Relaxed structures from a DFT study of the bcc Mo(110) / Sc-terminated CrB-type ScSi(010) junction

They can include metastable forms and reference structures, such as a clean host or a free molecule. Learned potentials proposed many of the starting structures, and made any amorphous part.

The stack (60 Mo, 30 Sc and 30 Si atoms), relaxed in r2SCAN under constraints:
120
Lattice="7.8506 0 0 0 10.9523 0 0 0 35" pbc="T T F"
Mo 3.925 0 6.5
Mo 6.542 0.913 6.5
Mo 1.308 1.825 6.5
Mo 3.925 2.738 6.5
Mo 6.542 3.651 6.5
Mo 1.308 4.563 6.5
Mo 3.925 5.476 6.5
Mo 6.542 6.389 6.5
Mo 1.308 7.301 6.5
Mo 3.925 8.214 6.5
Mo 6.542 9.127 6.5
Mo 1.308 10.04 6.5
Mo 0 0 8.708
Mo 2.617 0.913 8.708
Mo 5.234 1.825 8.708
Mo 0 2.738 8.708
Mo 2.617 3.651 8.708
Mo 5.234 4.563 8.708
Mo 0 5.476 8.708
Mo 2.617 6.389 8.708
Mo 5.234 7.301 8.708
Mo 0 8.214 8.708
Mo 2.617 9.127 8.708
Mo 5.234 10.04 8.708
Mo 6.544 0.914 10.909
Mo 1.326 1.831 10.918
Mo 3.919 2.74 10.927
Mo 6.547 3.652 10.919
Mo 1.314 4.561 10.926
Mo 3.921 5.478 10.927
Mo 6.538 6.386 10.918
Mo 1.316 7.297 10.927
Mo 3.908 8.207 10.919
Mo 6.54 9.124 10.909
Mo 1.322 10.044 10.929
Mo 3.912 10.946 10.929
Mo 0.041 0.021 13.086
Mo 5.217 1.818 13.109
Mo 0.027 2.746 13.113
Mo 5.235 4.551 13.132
Mo -0.001 5.486 13.133
Mo 5.209 7.291 13.114
Mo 0.016 8.218 13.109
Mo 5.194 10.015 13.087
Mo 2.639 0.918 13.195
Mo 2.636 3.655 13.156
Mo 2.6 6.382 13.156
Mo 2.596 9.118 13.194
Mo 6.533 0.879 15.065
Mo 6.552 9.159 15.069
Mo 1.286 1.866 15.335
Mo 6.606 3.565 15.258
Mo 1.196 4.607 15.319
Mo 4.037 5.428 15.321
Mo 6.481 6.465 15.262
Mo 3.951 8.171 15.335
Mo 1.221 7.27 15.447
Mo 4.015 2.765 15.456
Mo 1.248 10.106 15.452
Mo 3.985 10.877 15.454
Sc 6.484 1.333 17.603
Sc 6.524 4.997 17.636
Sc 6.586 8.667 17.605
Sc 2.621 1.29 17.681
Si 0.621 3.165 17.664
Sc 2.614 4.996 17.663
Si 4.592 6.843 17.674
Sc 2.596 8.711 17.68
Si 4.539 3.151 18.07
Si 0.677 6.841 18.052
Si 0.651 10.479 18.1
Si 4.567 10.472 18.098
Si 0.653 4.977 19.634
Si 4.564 5.016 19.645
Si 4.564 1.348 19.72
Si 0.647 1.371 19.675
Si 0.654 8.643 19.715
Si 4.571 8.623 19.673
Sc 2.608 3.176 20.303
Sc 6.531 3.179 20.254
Sc 2.608 6.817 20.299
Sc 6.538 6.814 20.251
Sc 2.608 10.473 20.335
Sc 6.535 10.472 20.281
Sc 0.645 4.994 22.435
Sc 4.573 4.992 22.438
Sc 4.577 8.639 22.449
Sc 0.642 1.345 22.45
Sc 4.575 1.346 22.474
Sc 0.644 8.638 22.472
Si 2.608 3.17 23.066
Si 6.535 3.171 23.057
Si 2.611 6.814 23.065
Si 6.535 6.814 23.056
Si 2.609 10.468 23.077
Si 6.535 10.468 23.064
Si 2.61 1.341 24.649
Si 6.535 1.341 24.649
Si 2.61 4.992 24.649
Si 6.535 4.992 24.649
Si 2.61 8.642 24.649
Si 6.535 8.642 24.649
Sc 0.647 3.166 25.24
Sc 4.572 3.166 25.24
Sc 0.647 6.817 25.24
Sc 4.572 6.817 25.24
Sc 0.647 10.468 25.24
Sc 4.572 10.468 25.24
Sc 2.61 1.341 27.427
Sc 6.535 1.341 27.427
Sc 2.61 4.992 27.427
Sc 6.535 4.992 27.427
Sc 2.61 8.642 27.427
Sc 6.535 8.642 27.427
Si 0.647 3.166 28.019
Si 4.572 3.166 28.019
Si 0.647 6.817 28.019
Si 4.572 6.817 28.019
Si 0.647 10.468 28.019
Si 4.572 10.468 28.019

The stack (60 Mo, 30 Sc and 30 Si atoms), relaxed in r2SCAN under constraints:
120
Lattice="7.8506 0 0 0 10.9523 0 0 0 35" pbc="T T F"
Mo 3.925 0 6.5
Mo 6.542 0.913 6.5
Mo 1.308 1.825 6.5
Mo 3.925 2.738 6.5
Mo 6.542 3.651 6.5
Mo 1.308 4.563 6.5
Mo 3.925 5.476 6.5
Mo 6.542 6.389 6.5
Mo 1.308 7.301 6.5
Mo 3.925 8.214 6.5
Mo 6.542 9.127 6.5
Mo 1.308 10.04 6.5
Mo 0 0 8.708
Mo 2.617 0.913 8.708
Mo 5.234 1.825 8.708
Mo 0 2.738 8.708
Mo 2.617 3.651 8.708
Mo 5.234 4.563 8.708
Mo 0 5.476 8.708
Mo 2.617 6.389 8.708
Mo 5.234 7.301 8.708
Mo 0 8.214 8.708
Mo 2.617 9.127 8.708
Mo 5.234 10.04 8.708
Mo 6.536 0.917 10.919
Mo 1.318 1.827 10.918
Mo 3.922 2.733 10.931
Mo 6.529 3.651 10.918
Mo 1.32 4.563 10.918
Mo 3.927 5.481 10.931
Mo 6.531 6.387 10.918
Mo 1.314 7.297 10.918
Mo 3.928 8.219 10.926
Mo 6.534 9.129 10.916
Mo 1.315 10.039 10.916
Mo 3.922 10.949 10.926
Mo 5.214 1.817 13.136
Mo 0.01 2.752 13.099
Mo 7.837 5.462 13.097
Mo 2.634 6.399 13.133
Mo 7.827 8.218 13.103
Mo 2.625 9.115 13.136
Mo 5.224 10.053 13.138
Mo 0.02 10.949 13.105
Mo 2.629 0.908 13.151
Mo 2.646 3.668 13.152
Mo 5.201 4.546 13.153
Mo 5.219 7.306 13.152
Mo 6.669 0.895 15.198
Mo 6.614 3.56 15.229
Mo 1.239 4.659 15.226
Mo 1.18 7.321 15.186
Mo 1.322 1.907 15.271
Mo 6.525 6.307 15.272
Mo 6.562 9.185 15.308
Mo 1.284 9.978 15.305
Mo 3.946 8.238 15.357
Mo 3.897 10.931 15.355
Mo 3.912 2.687 15.506
Mo 3.929 5.526 15.506
Sc 2.027 0.531 17.611
Sc 5.764 0.467 17.627
Si 7.777 2.297 17.603
Sc 2.069 4.018 17.63
Sc 5.752 4.172 17.631
Si 0.043 5.891 17.609
Sc 2.056 7.716 17.624
Sc 5.794 7.664 17.612
Si 7.838 9.572 17.755
Si 3.908 9.571 17.885
Si 3.937 2.292 18.173
Si 3.887 5.899 18.174
Si 7.816 0.453 19.494
Si 7.833 4.095 19.525
Si 0.003 7.736 19.494
Si 3.91 0.421 19.717
Si 3.908 7.769 19.718
Si 3.91 4.095 19.778
Sc 1.916 9.585 20.229
Sc 5.902 9.557 20.232
Sc 1.917 2.261 20.276
Sc 5.899 2.27 20.267
Sc 1.918 5.918 20.266
Sc 5.901 5.93 20.278
Sc 3.906 0.442 22.435
Sc 7.83 0.435 22.38
Sc 7.833 4.094 22.384
Sc 3.908 7.746 22.436
Sc 7.835 7.753 22.381
Sc 3.907 4.094 22.472
Si 1.938 2.266 23.033
Si 5.875 2.266 23.03
Si 1.939 5.922 23.03
Si 5.876 5.922 23.034
Si 1.938 9.57 23.02
Si 5.876 9.57 23.021
Si 1.943 0.443 24.614
Si 5.869 0.443 24.614
Si 1.943 4.094 24.614
Si 5.869 4.094 24.614
Si 1.943 7.745 24.614
Si 5.869 7.745 24.614
Sc 3.906 2.268 25.205
Sc 7.831 2.268 25.205
Sc 3.906 5.919 25.205
Sc 7.831 5.919 25.205
Sc 3.906 9.57 25.205
Sc 7.831 9.57 25.205
Sc 1.943 0.443 27.392
Sc 5.869 0.443 27.392
Sc 1.943 4.094 27.392
Sc 5.869 4.094 27.392
Sc 1.943 7.745 27.392
Sc 5.869 7.745 27.392
Si 3.906 2.268 27.984
Si 7.831 2.268 27.984
Si 3.906 5.919 27.984
Si 7.831 5.919 27.984
Si 3.906 9.57 27.984
Si 7.831 9.57 27.984

The stack (59 Mo, 30 Sc and 30 Si atoms), relaxed in r2SCAN under constraints:
119
Lattice="7.8506 0 0 0 10.9523 0 0 0 35" pbc="T T F"
Mo 3.925 0 6.5
Mo 6.542 0.913 6.5
Mo 1.308 1.825 6.5
Mo 3.925 2.738 6.5
Mo 6.542 3.651 6.5
Mo 1.308 4.563 6.5
Mo 3.925 5.476 6.5
Mo 6.542 6.389 6.5
Mo 1.308 7.301 6.5
Mo 3.925 8.214 6.5
Mo 6.542 9.127 6.5
Mo 1.308 10.04 6.5
Mo 0 0 8.708
Mo 2.617 0.913 8.708
Mo 5.234 1.825 8.708
Mo 0 2.738 8.708
Mo 2.617 3.651 8.708
Mo 5.234 4.563 8.708
Mo 0 5.476 8.708
Mo 2.617 6.389 8.708
Mo 5.234 7.301 8.708
Mo 0 8.214 8.708
Mo 2.617 9.127 8.708
Mo 5.234 10.04 8.708
Mo 6.54 0.909 10.906
Mo 1.327 1.809 10.916
Mo 3.931 2.74 10.924
Mo 6.545 3.648 10.907
Mo 1.312 4.555 10.919
Mo 3.928 5.491 10.927
Mo 6.542 6.391 10.917
Mo 1.298 7.307 10.934
Mo 3.912 8.211 10.915
Mo 6.539 9.125 10.927
Mo 1.323 10.035 10.919
Mo 3.932 10.935 10.934
Mo 5.221 1.803 13.114
Mo 0.019 2.723 13.092
Mo 2.643 3.65 13.124
Mo 5.242 4.557 13.12
Mo 7.846 5.485 13.104
Mo 2.614 6.368 13.117
Mo 2.6 9.124 13.149
Mo 5.206 10.008 13.124
Mo 0.007 10.919 13.109
Mo 2.653 0.922 13.152
Mo 5.235 7.335 13.157
Mo 0 8.216 13.15
Mo 6.587 0.73 15.096
Mo 6.62 3.539 15.204
Mo 1.205 4.593 15.246
Mo 1.275 1.859 15.258
Mo 4.04 5.424 15.282
Mo 6.495 6.457 15.284
Mo 1.219 7.291 15.315
Mo 3.898 8.147 15.285
Mo 1.275 10.148 15.334
Mo 4.038 2.766 15.436
Mo 3.999 10.869 15.417
Sc 6.417 8.959 16.868
Sc 6.233 1.506 17.514
Si 0.5 3.239 17.544
Sc 6.284 4.947 17.537
Sc 2.443 8.792 17.534
Sc 2.503 1.354 17.586
Sc 2.488 5.142 17.567
Si 4.533 6.983 17.557
Si 0.401 6.929 17.78
Si 0.448 10.606 17.831
Si 4.311 3.237 18.047
Si 4.428 10.546 17.998
Si 0.413 8.732 19.441
Si 0.47 1.447 19.506
Si 0.462 5.083 19.466
Si 4.43 8.697 19.509
Si 4.38 1.411 19.645
Si 4.381 5.117 19.583
Sc 6.364 6.906 20.075
Sc 6.368 10.547 20.115
Sc 2.409 3.267 20.183
Sc 6.352 3.256 20.162
Sc 2.404 6.932 20.151
Sc 2.409 10.514 20.177
Sc 0.46 1.406 22.296
Sc 0.46 5.062 22.284
Sc 4.39 5.064 22.317
Sc 0.451 8.704 22.283
Sc 4.4 8.703 22.291
Sc 4.389 1.403 22.354
Si 2.422 3.233 22.929
Si 6.353 3.233 22.925
Si 2.423 6.884 22.914
Si 6.354 6.88 22.904
Si 2.422 10.526 22.924
Si 6.354 10.53 22.912
Si 2.428 1.402 24.503
Si 6.353 1.402 24.503
Si 2.428 5.053 24.503
Si 6.353 5.053 24.503
Si 2.428 8.704 24.503
Si 6.353 8.704 24.503
Sc 0.465 3.228 25.094
Sc 4.39 3.228 25.094
Sc 0.465 6.878 25.094
Sc 4.39 6.878 25.094
Sc 0.465 10.529 25.094
Sc 4.39 10.529 25.094
Sc 2.428 1.402 27.281
Sc 6.353 1.402 27.281
Sc 2.428 5.053 27.281
Sc 6.353 5.053 27.281
Sc 2.428 8.704 27.281
Sc 6.353 8.704 27.281
Si 0.465 3.228 27.872
Si 4.39 3.228 27.872
Si 0.465 6.878 27.872
Si 4.39 6.878 27.872
Si 0.465 10.529 27.872
Si 4.39 10.529 27.872

The stack (58 Mo, 30 Sc and 30 Si atoms), relaxed in r2SCAN under constraints:
118
Lattice="7.8506 0 0 0 10.9523 0 0 0 35" pbc="T T F"
Mo 3.925 0 6.5
Mo 6.542 0.913 6.5
Mo 1.308 1.825 6.5
Mo 3.925 2.738 6.5
Mo 6.542 3.651 6.5
Mo 1.308 4.563 6.5
Mo 3.925 5.476 6.5
Mo 6.542 6.389 6.5
Mo 1.308 7.301 6.5
Mo 3.925 8.214 6.5
Mo 6.542 9.127 6.5
Mo 1.308 10.04 6.5
Mo 0 0 8.708
Mo 2.617 0.913 8.708
Mo 5.234 1.825 8.708
Mo 0 2.738 8.708
Mo 2.617 3.651 8.708
Mo 5.234 4.563 8.708
Mo 0 5.476 8.708
Mo 2.617 6.389 8.708
Mo 5.234 7.301 8.708
Mo 0 8.214 8.708
Mo 2.617 9.127 8.708
Mo 5.234 10.04 8.708
Mo 6.541 0.928 10.916
Mo 1.31 1.834 10.904
Mo 3.908 2.749 10.922
Mo 6.532 3.669 10.92
Mo 1.305 4.571 10.931
Mo 3.92 5.483 10.938
Mo 6.546 6.38 10.938
Mo 1.31 7.293 10.931
Mo 3.935 8.195 10.919
Mo 6.558 9.115 10.922
Mo 1.306 10.03 10.903
Mo 3.926 10.935 10.916
Mo 2.619 0.913 13.078
Mo 5.214 1.822 13.101
Mo 0.007 2.768 13.12
Mo 5.21 4.544 13.122
Mo 5.255 7.318 13.123
Mo 2.608 9.095 13.116
Mo 5.254 10.04 13.103
Mo 7.847 10.951 13.078
Mo 2.605 3.689 13.152
Mo 0.005 5.488 13.186
Mo 2.61 6.374 13.184
Mo 0.008 8.172 13.153
Mo 3.823 0.034 15.228
Mo 6.641 0.875 15.231
Mo 1.243 1.891 15.2
Mo 6.576 3.592 15.234
Mo 3.881 8.269 15.231
Mo 1.376 9.964 15.191
Mo 3.809 2.704 15.31
Mo 3.958 5.587 15.335
Mo 6.498 6.272 15.338
Mo 6.658 9.159 15.321
Sc 1.378 4.205 16.94
Sc 1.203 7.654 16.948
Sc 1.277 0.436 17.48
Sc 5.223 0.447 17.526
Si 7.259 2.33 17.488
Sc 5.19 4.129 17.487
Sc 5.244 7.718 17.488
Si 3.177 9.523 17.482
Si 3.234 2.295 17.833
Si 3.234 5.948 17.817
Si 7.201 5.901 17.821
Si 7.188 9.542 17.86
Si 3.216 4.108 19.444
Si 7.212 4.08 19.406
Si 3.218 7.766 19.404
Si 3.248 0.441 19.456
Si 7.18 0.45 19.47
Si 7.21 7.731 19.458
Sc 1.287 2.284 20.02
Sc 1.291 5.922 20.003
Sc 1.291 9.558 20.026
Sc 5.215 2.287 20.081
Sc 5.213 5.92 20.074
Sc 5.212 9.557 20.084
Sc 3.248 0.442 22.215
Sc 7.18 0.448 22.219
Sc 3.243 4.098 22.219
Sc 7.186 4.093 22.2
Sc 3.242 7.749 22.2
Sc 7.185 7.743 22.224
Si 1.289 2.269 22.822
Si 5.215 2.272 22.833
Si 1.289 5.921 22.819
Si 5.214 5.92 22.829
Si 1.289 9.573 22.823
Si 5.213 9.57 22.834
Si 1.289 0.445 24.412
Si 5.214 0.445 24.412
Si 1.289 4.095 24.412
Si 5.214 4.095 24.412
Si 1.289 7.746 24.412
Si 5.214 7.746 24.412
Sc 3.251 2.27 25.003
Sc 7.177 2.27 25.003
Sc 3.251 5.921 25.003
Sc 7.177 5.921 25.003
Sc 3.251 9.572 25.003
Sc 7.177 9.572 25.003
Sc 1.289 0.445 27.19
Sc 5.214 0.445 27.19
Sc 1.289 4.095 27.19
Sc 5.214 4.095 27.19
Sc 1.289 7.746 27.19
Sc 5.214 7.746 27.19
Si 3.251 2.27 27.782
Si 7.177 2.27 27.782
Si 3.251 5.921 27.782
Si 7.177 5.921 27.782
Si 3.251 9.572 27.782
Si 7.177 9.572 27.782

One of the parted halves (60 Mo atoms), relaxed in r2SCAN with the first 24 atoms held:
60
Lattice="7.8506 0 0 0 10.9523 0 0 0 35" pbc="T T F"
Mo 3.925 0 6.5
Mo 6.542 0.913 6.5
Mo 1.308 1.825 6.5
Mo 3.925 2.738 6.5
Mo 6.542 3.651 6.5
Mo 1.308 4.563 6.5
Mo 3.925 5.476 6.5
Mo 6.542 6.389 6.5
Mo 1.308 7.301 6.5
Mo 3.925 8.214 6.5
Mo 6.542 9.127 6.5
Mo 1.308 10.04 6.5
Mo 0 0 8.708
Mo 2.617 0.913 8.708
Mo 5.234 1.825 8.708
Mo 0 2.738 8.708
Mo 2.617 3.651 8.708
Mo 5.234 4.563 8.708
Mo 0 5.476 8.708
Mo 2.617 6.389 8.708
Mo 5.234 7.301 8.708
Mo 0 8.214 8.708
Mo 2.617 9.127 8.708
Mo 5.234 10.04 8.708
Mo 3.925 0 10.92
Mo 6.542 0.913 10.92
Mo 1.308 1.825 10.92
Mo 3.925 2.738 10.92
Mo 6.542 3.651 10.92
Mo 1.308 4.564 10.92
Mo 3.925 5.476 10.92
Mo 6.542 6.389 10.92
Mo 1.308 7.302 10.92
Mo 3.925 8.214 10.92
Mo 6.542 9.127 10.92
Mo 1.308 10.04 10.92
Mo 0 0 13.147
Mo 2.617 0.912 13.147
Mo 5.234 1.825 13.147
Mo 0 2.738 13.147
Mo 2.617 3.651 13.147
Mo 5.234 4.563 13.147
Mo 0 5.476 13.147
Mo 2.617 6.389 13.147
Mo 5.234 7.302 13.147
Mo 0 8.214 13.147
Mo 2.617 9.127 13.147
Mo 5.234 10.039 13.147
Mo 3.925 0 15.235
Mo 6.542 0.914 15.235
Mo 1.308 1.825 15.235
Mo 3.925 2.739 15.235
Mo 6.542 3.65 15.235
Mo 1.308 4.563 15.235
Mo 3.926 5.476 15.235
Mo 6.541 6.388 15.235
Mo 1.309 7.301 15.235
Mo 3.924 8.214 15.235
Mo 6.542 9.127 15.235
Mo 1.308 10.04 15.235

One of the parted halves (30 Sc and 30 Si atoms), relaxed in r2SCAN with the first 24 atoms held:
60
Lattice="7.8506 0 0 0 10.9523 0 0 0 35" pbc="T T F"
Si 1.943 0.443 24.614
Si 5.869 0.443 24.614
Si 1.943 4.094 24.614
Si 5.869 4.094 24.614
Si 1.943 7.745 24.614
Si 5.869 7.745 24.614
Sc 3.906 2.268 25.205
Sc 7.831 2.268 25.205
Sc 3.906 5.919 25.205
Sc 7.831 5.919 25.205
Sc 3.906 9.57 25.205
Sc 7.831 9.57 25.205
Sc 1.943 0.443 27.392
Sc 5.869 0.443 27.392
Sc 1.943 4.094 27.392
Sc 5.869 4.094 27.392
Sc 1.943 7.745 27.392
Sc 5.869 7.745 27.392
Si 3.906 2.268 27.984
Si 7.831 2.268 27.984
Si 3.906 5.919 27.984
Si 7.831 5.919 27.984
Si 3.906 9.57 27.984
Si 7.831 9.57 27.984
Sc 1.945 0.441 17.585
Sc 5.871 0.441 17.584
Sc 1.945 4.093 17.586
Sc 5.871 4.093 17.585
Sc 1.945 7.744 17.585
Sc 5.871 7.744 17.585
Si 3.908 2.267 18.009
Si 7.833 2.267 18.011
Si 3.907 5.919 18.009
Si 7.833 5.918 18.01
Si 3.908 9.569 18.01
Si 7.833 9.569 18.01
Si 3.908 0.443 19.652
Si 7.833 0.443 19.652
Si 3.908 4.094 19.651
Si 7.833 4.094 19.653
Si 3.907 7.745 19.652
Si 7.833 7.745 19.653
Sc 1.945 2.269 20.241
Sc 5.87 2.269 20.24
Sc 1.945 5.919 20.241
Sc 5.87 5.92 20.24
Sc 1.945 9.57 20.241
Sc 5.87 9.57 20.241
Sc 3.906 0.443 22.428
Sc 7.831 0.443 22.428
Sc 3.906 4.094 22.428
Sc 7.831 4.094 22.428
Sc 3.906 7.744 22.428
Sc 7.831 7.744 22.428
Si 1.942 2.268 23.029
Si 5.868 2.268 23.03
Si 1.942 5.919 23.03
Si 5.868 5.919 23.029
Si 1.943 9.57 23.03
Si 5.868 9.57 23.029
